Relaxed structures: R-3m TlBiS2(0001) on F-43m InP(111)A

4 cells of TlBiS2(0001) on 4 of InP(111)A, with [11-20] along [10-1]; the film is strained by +1.5% and +1.5% in the plane and −1.6% along its normal. The learned potential PET-MAD placed the film on the substrate, for up to three pairs of terminations. DFT then relaxed up to 6 Å on each side of the interface, with the rest of the substrate held and the rest of the film rigid, and the same atoms of each slab alone.

The interface (12 Bi, 28 In, 28 P, 24 S and 12 Tl atoms), relaxed in r2SCAN+rVV10:
104
Lattice="8.3241 0 0 4.162 7.2089 0 0 0 60.48" pbc="T T F"
In 2.091 1.187 7.891
P 10.403 6.005 8.97
P 4.055 2.339 9.186
P 8.444 2.329 9.178
P 6.247 6.134 9.19
In 6.249 3.601 9.703
In 10.407 3.769 10.113
In 8.472 7.127 10.117
In 12.339 7.119 10.114
P 6.243 3.603 12.397
P 2.084 3.61 12.642
P 4.159 7.205 12.641
P 8.328 7.207 12.643
In 2.081 1.202 13.411
In 6.243 1.202 13.411
In 4.162 4.806 13.411
In 8.324 4.806 13.411
P 2.081 1.202 15.96
P 6.243 1.202 15.96
P 4.162 4.806 15.96
P 8.324 4.806 15.96
In 4.162 2.403 16.809
In 8.324 2.403 16.809
In 6.243 6.007 16.809
In 10.405 6.007 16.809
P 4.162 2.403 19.358
P 8.324 2.403 19.358
P 6.243 6.007 19.358
P 10.405 6.007 19.358
In 0 0 20.207
In 4.162 0 20.207
In 2.081 3.604 20.207
In 6.243 3.604 20.207
P 0 0 22.756
P 4.162 0 22.756
P 2.081 3.604 22.756
P 6.243 3.604 22.756
In 2.081 1.202 23.606
In 6.243 1.202 23.606
In 4.162 4.806 23.606
In 8.324 4.806 23.606
P 4.161 4.766 26.13
P 2.07 1.208 26.165
P 6.259 1.208 26.166
P 8.326 4.791 26.156
In 4.163 2.385 27.037
In 6.221 5.99 26.956
In 10.427 5.991 26.964
In 8.325 2.403 27.108
P 5.959 6.133 29.498
P 10.71 6.139 29.507
P 4.161 2.356 29.622
P 8.32 2.411 29.666
In 8.331 6.902 29.778
In 6.26 3.775 30.263
In 10.382 3.775 30.264
Tl 1.748 0.834 31.633
Tl 6.577 0.84 31.644
S 2.085 3.592 32.997
S 6.215 3.6 32.997
S 8.32 6.828 33.103
S 4.163 6.747 33.411
Bi 4.157 2.272 34.52
Bi 8.313 2.149 34.721
Bi 6.298 5.708 34.702
Bi 10.332 5.702 34.689
S 2.076 1.109 36.119
S 6.213 1.108 36.12
S 4.162 4.433 36.206
S 8.324 4.414 36.297
Tl 2.066 3.354 38.306
Tl 6.228 3.354 38.306
Tl 4.147 6.958 38.306
Tl 8.309 6.958 38.306
S 4.143 2.152 40.382
S 8.305 2.152 40.382
S 6.224 5.757 40.382
S 10.386 5.757 40.382
Bi 2.063 0.953 41.922
Bi 6.225 0.953 41.922
Bi 4.144 4.557 41.922
Bi 8.306 4.557 41.922
S 2.064 3.355 43.462
S 6.226 3.355 43.462
S 4.145 6.959 43.462
S 8.307 6.959 43.462
Tl 4.147 2.153 45.537
Tl 8.309 2.153 45.537
Tl 6.228 5.757 45.537
Tl 10.39 5.757 45.537
S 2.063 1.058 47.605
S 6.225 1.058 47.605
S 4.144 4.465 47.648
S 8.306 4.465 47.648
Bi 2.061 3.339 49.161
Bi 6.223 3.339 49.161
Bi 4.144 6.952 49.174
Bi 8.306 6.952 49.174
S 4.146 2.051 50.733
S 8.307 2.051 50.733
S 6.226 5.856 50.67
S 10.388 5.856 50.67
Tl 2.07 0.887 52.561
Tl 6.232 0.887 52.561

The strained slab of R-3m TlBiS2(0001) alone (12 Bi, 24 S and 12 Tl atoms), relaxed in r2SCAN+rVV10:
48
Lattice="8.3241 0 0 4.162 7.2089 0 0 0 34.56" pbc="T T F"
Tl 2.081 1.032 6.698
Tl 6.243 1.032 6.698
S 2.084 3.277 8.526
S 6.246 3.277 8.526
S 4.161 7.054 8.458
S 8.323 7.054 8.458
Bi 4.156 2.172 10.018
Bi 8.318 2.172 10.018
Bi 6.237 5.787 10.053
Bi 10.399 5.787 10.053
S 4.165 4.635 11.549
S 8.328 4.635 11.549
S 2.087 0.879 11.584
S 6.25 0.879 11.584
Tl 2.079 3.357 13.664
Tl 6.24 3.357 13.664
Tl 4.159 6.961 13.664
Tl 8.322 6.961 13.664
S 4.155 2.155 15.74
S 8.317 2.155 15.74
S 6.236 5.76 15.74
S 10.398 5.76 15.74
Bi 2.076 0.955 17.28
Bi 6.238 0.955 17.28
Bi 4.157 4.56 17.28
Bi 8.319 4.56 17.28
S 2.076 3.358 18.82
S 6.239 3.358 18.82
S 4.157 6.962 18.82
S 8.32 6.962 18.82
Tl 4.16 2.155 20.896
Tl 8.322 2.155 20.896
Tl 6.24 5.76 20.896
Tl 10.403 5.76 20.896
S 2.075 1.061 22.963
S 6.238 1.061 22.963
S 4.156 4.467 23.006
S 8.318 4.467 23.006
Bi 2.073 3.342 24.52
Bi 6.235 3.342 24.52
Bi 4.157 6.954 24.532
Bi 8.319 6.954 24.532
S 6.239 5.859 26.028
S 10.401 5.859 26.028
S 4.158 2.054 26.091
S 8.32 2.054 26.091
Tl 2.082 0.89 27.919
Tl 6.244 0.89 27.919

The interface (12 Bi, 28 In, 28 P, 24 S and 12 Tl atoms), relaxed in r2SCAN+rVV10:
104
Lattice="8.3241 0 0 4.162 7.2089 0 0 0 60.48" pbc="T T F"
P 4.209 2.432 7.544
P 8.28 2.431 7.541
P 6.242 5.951 7.541
In 0.385 0.223 8.642
In 3.786 0.215 8.635
In 2.081 3.165 8.641
In 6.245 3.604 8.617
P 6.245 3.603 11.179
P 10.407 3.626 11.152
P 8.344 7.197 11.151
P 12.468 7.197 11.152
In 2.082 1.201 12.017
In 6.243 1.217 12.002
In 4.178 4.798 12.002
In 8.311 4.798 12.002
P 2.081 1.202 14.558
P 6.243 1.202 14.558
P 4.162 4.806 14.558
P 8.324 4.806 14.558
In 4.162 2.403 15.407
In 8.324 2.403 15.407
In 6.243 6.007 15.407
In 10.405 6.007 15.407
P 4.162 2.403 17.956
P 8.324 2.403 17.956
P 6.243 6.007 17.956
P 10.405 6.007 17.956
In 0 0 18.806
In 4.162 0 18.806
In 2.081 3.604 18.806
In 6.243 3.604 18.806
P 0 0 21.354
P 4.162 0 21.354
P 2.081 3.604 21.354
P 6.243 3.604 21.354
In 2.081 1.202 22.204
In 6.243 1.202 22.204
In 4.162 4.806 22.204
In 8.324 4.806 22.204
P 2.081 1.202 24.753
P 6.243 1.202 24.753
P 4.162 4.806 24.753
P 8.324 4.806 24.753
In 4.157 2.4 25.58
In 6.234 6.01 25.589
In 10.414 6.002 25.611
In 8.328 2.405 25.652
P 4.058 2.367 28.124
P 8.429 2.554 28.23
P 10.559 5.892 28.161
P 6.176 6.032 28.156
In 8.423 7.114 28.528
In 6.19 3.539 28.84
In 8.292 0.188 29.082
In 2.153 3.574 29.594
Tl 4.763 4.473 31.217
Tl 8.943 5.818 31.496
P 11.791 6.797 31.499
S 8.314 0.609 33.242
S 4.231 0.708 33.523
S 6.28 4.453 33.536
S 10.364 4.442 33.585
Bi 6.298 6.752 34.904
Bi 8.442 3.293 35.05
Bi 10.411 6.799 35.019
Bi 4.242 3.192 35.15
S 8.319 5.518 36.531
S 6.203 2.025 36.644
S 2.087 2.07 36.584
S 4.223 5.542 36.597
Tl 4.152 0.775 38.69
Tl 8.314 0.775 38.69
Tl 6.233 4.379 38.69
Tl 10.395 4.379 38.69
S 4.148 3.178 40.766
S 8.31 3.178 40.766
S 6.229 6.782 40.766
S 10.391 6.782 40.766
Bi 2.068 1.978 42.306
Bi 6.23 1.978 42.306
Bi 4.149 5.582 42.306
Bi 8.311 5.582 42.306
S 4.15 0.775 43.846
S 8.312 0.775 43.846
S 6.231 4.38 43.846
S 10.393 4.38 43.846
Tl 4.152 3.178 45.921
Tl 8.314 3.178 45.921
Tl 6.233 6.782 45.921
Tl 10.395 6.782 45.921
S 2.068 1.885 48.032
S 6.23 1.885 48.032
S 4.149 5.688 47.989
S 8.311 5.688 47.989
Bi 4.146 0.76 49.545
Bi 8.309 0.76 49.545
Bi 6.23 4.372 49.558
Bi 10.392 4.372 49.558
S 4.15 3.277 51.054
S 8.312 3.277 51.054
S 6.231 6.681 51.116
S 10.393 6.681 51.116
Tl 4.156 5.516 52.945
Tl 8.318 5.516 52.945
